Relaxed point defects in Ca3Se2As2Al2 (R-3m)

Each is one defect in a periodic cell, named by the atoms that it adds and removes. Nearby atoms may have rearranged, and its site needn't be the most stable one. Unless it was free, the lattice is the bulk crystal's, which may come from another functional.

One Se vacancy (Al14As14Ca21Se13), relaxed in r2SCAN+rVV10:
62
Lattice="10.1238 -3.507 0 -18.2229 -3.507 0 -22.2725 5.845 -15.3351" pbc="T T T"
Ca -36.446 2.338 -15.33
Ca -16.166 2.319 -15.314
Ca -12.18 2.32 -15.315
Ca -24.297 2.375 -15.315
Se -34.417 1.157 -13.59
Se -30.381 1.157 -13.592
Se -26.314 1.18 -13.59
Se -22.277 1.182 -13.592
Se -18.209 1.166 -13.592
Se -20.261 4.679 -13.59
Ca -28.346 0.005 -11.853
Ca -24.296 -0.002 -11.853
Ca -20.249 0.001 -11.859
Ca -16.16 0.022 -11.875
Ca -22.312 3.531 -11.876
Ca -18.228 3.507 -11.854
Ca -14.176 3.463 -11.876
As -26.322 -1.168 -9.953
As -22.27 -1.179 -9.969
As -18.215 -1.16 -9.97
As -14.174 -1.169 -9.953
As -20.258 2.342 -9.969
As -16.199 2.338 -9.954
As -12.149 2.339 -9.956
Al -20.24 -2.334 -8.953
Al -22.271 1.163 -8.952
Al -18.228 1.173 -8.952
Al -24.291 -2.338 -8.948
Al -16.199 -2.333 -8.948
Al -14.173 1.17 -8.947
Al -10.125 1.166 -8.948
Al -20.245 -2.337 -6.397
Al -16.2 -2.34 -6.394
Al -12.149 -2.342 -6.397
Al -8.102 -2.338 -6.396
Al -14.175 1.169 -6.393
Al -10.125 1.167 -6.394
Al -6.075 1.169 -6.394
As -18.222 -3.51 -5.382
As -14.174 -3.507 -5.382
As -10.122 -3.507 -5.382
As -16.199 -0.001 -5.385
As -12.15 -0.004 -5.385
As -8.099 -0.001 -5.383
As -4.048 0.002 -5.384
Ca -12.147 -4.67 -3.475
Ca -8.099 -4.679 -3.479
Ca -14.178 -1.172 -3.475
Ca -10.125 -1.169 -3.479
Ca -6.072 -1.168 -3.48
Ca -2.024 -1.171 -3.484
Ca 2.031 -1.173 -3.475
Se -10.124 -5.846 -1.739
Se -16.211 -2.349 -1.729
Se -12.151 -2.321 -1.728
Se -8.099 -2.338 -1.741
Se -4.05 -2.338 -1.738
Se 0.001 -2.336 -1.739
Se 4.067 -2.345 -1.728
Ca -10.127 -3.503 0.001
Ca -6.077 -3.512 0
Ca 2.03 -3.506 0
